Relaxed structures: P63/mmc Tl(0001) on I41/a HfGeO4(112)

4 cells of Tl(0001) on 1 of HfGeO4(112), with [1-100] along [11-1]; the film is strained by +3.1% and −2.1% in the plane and −0.3% along its normal. The learned potential PET-MAD placed the film on the substrate, for up to three pairs of terminations. DFT then relaxed up to 6 Å on each side of the interface, with the rest of the substrate held and the rest of the film rigid, and the same atoms of each slab alone.

The interface (Ge14Hf14O56Tl20), relaxed in r2SCAN+rVV10:
104
Lattice="6.2493 0 0 0 6.8527 0 0 0 46.08" pbc="T T F"
O 2.695 5.784 6.706
O 4.712 3.279 6.976
O 2.474 1.771 7.149
O 5.192 0.227 7.331
Ge 4.273 1.759 7.697
O 0.428 4.764 7.686
Hf 4.267 5.142 7.752
Hf 1.325 6.735 7.818
Ge 1.375 3.243 7.898
O 0.533 1.866 8.559
O 2.748 3.931 8.722
O 3.033 6.616 8.977
O 4.401 2.028 9.494
O 0.507 6.568 9.84
O 4.696 4.81 9.854
O 0.866 3.599 10.473
Hf 6.183 1.688 10.634
Ge 3.097 0.02 10.707
Hf 3.118 3.423 10.696
Ge 6.217 5.102 10.681
O 2.163 1.508 10.878
O 2.57 5.347 11.428
O 4.657 0.341 11.467
O 4.883 3.101 11.801
O 0.089 5.466 12.412
O 0.308 1.386 12.747
O 2.402 3.226 12.792
O 2.761 0.2 13.339
Hf 4.984 0 13.539
Ge 1.86 1.713 13.539
Ge 4.984 3.426 13.539
Hf 1.86 5.139 13.539
O 4.083 4.939 13.739
O 4.442 1.913 14.286
O 0.287 3.753 14.331
O 0.506 6.526 14.666
O 1.967 2.04 15.277
O 2.187 4.813 15.612
O 4.281 6.652 15.658
O 4.639 3.627 16.204
Ge 0.614 0 16.404
Hf 3.738 1.713 16.404
Hf 0.614 3.426 16.404
Ge 3.738 5.139 16.404
O 5.962 1.513 16.604
O 2.165 0.327 17.196
O 0.071 5.34 17.151
O 2.385 3.099 17.531
O 3.846 5.466 18.143
O 4.065 1.386 18.478
O 6.16 3.226 18.523
O 0.269 0.2 19.07
Hf 2.492 0 19.27
Ge 5.617 1.713 19.27
Ge 2.492 3.426 19.27
Hf 5.617 5.139 19.27
O 1.591 4.939 19.47
O 1.949 1.913 20.017
O 4.044 3.753 20.062
O 4.263 6.526 20.397
O 5.733 2.044 21.013
O 5.926 4.804 21.344
O 1.792 6.653 21.383
O 2.157 3.636 21.938
Ge 4.361 0.025 22.114
Ge 1.236 5.131 22.075
Hf 1.269 1.718 22.168
Hf 4.377 3.408 22.17
O 3.473 1.525 22.302
O 5.903 0.336 22.908
O 3.825 5.383 22.914
O 6.143 3.107 23.316
O 1.288 5.441 23.808
O 1.635 1.292 24.18
O 3.674 3.233 24.293
Hf 0.007 0.025 24.938
Hf 3.046 5.18 24.895
O 4.059 0.185 24.988
Ge 0.036 3.446 25.057
Ge 3.048 1.778 25.287
O 5.329 4.921 25.453
O 1.633 3.753 25.766
O 5.881 1.91 25.868
O 1.58 6.333 26.175
Tl 1.641 1.297 27.862
Tl 4.618 2.443 28.063
Tl 1.307 4.713 28.058
Tl 4.414 5.859 28.412
Tl 3.136 0.704 30.906
Tl 0.08 2.403 30.916
Tl 3.163 4.071 30.914
Tl 0.117 5.86 30.987
Tl 1.221 0.76 33.57
Tl 4.346 2.473 33.57
Tl 1.221 4.186 33.57
Tl 4.346 5.9 33.57
Tl 3.171 0.759 36.314
Tl 0.046 2.472 36.314
Tl 3.171 4.185 36.314
Tl 0.046 5.898 36.314
Tl 1.218 0.757 39.113
Tl 4.343 2.47 39.113
Tl 1.218 4.184 39.113
Tl 4.343 5.897 39.113

The strained slab of P63/mmc Tl(0001) alone (Tl20), relaxed in r2SCAN+rVV10:
20
Lattice="6.2493 0 0 0 6.8527 0 0 0 25.6" pbc="T T F"
Tl 1.084 0.629 7.408
Tl 4.21 2.377 7.417
Tl 1.085 4.057 7.4
Tl 4.207 5.803 7.39
Tl 3.073 0.661 10.143
Tl 6.201 2.342 10.147
Tl 3.07 4.095 10.14
Tl 6.192 5.765 10.137
Tl 1.114 0.622 12.808
Tl 4.239 2.335 12.808
Tl 1.114 4.048 12.808
Tl 4.239 5.761 12.808
Tl 3.064 0.62 15.552
Tl 6.189 2.333 15.552
Tl 3.064 4.047 15.552
Tl 6.189 5.76 15.552
Tl 1.111 0.619 18.35
Tl 4.236 2.332 18.35
Tl 1.111 4.045 18.35
Tl 4.236 5.759 18.35
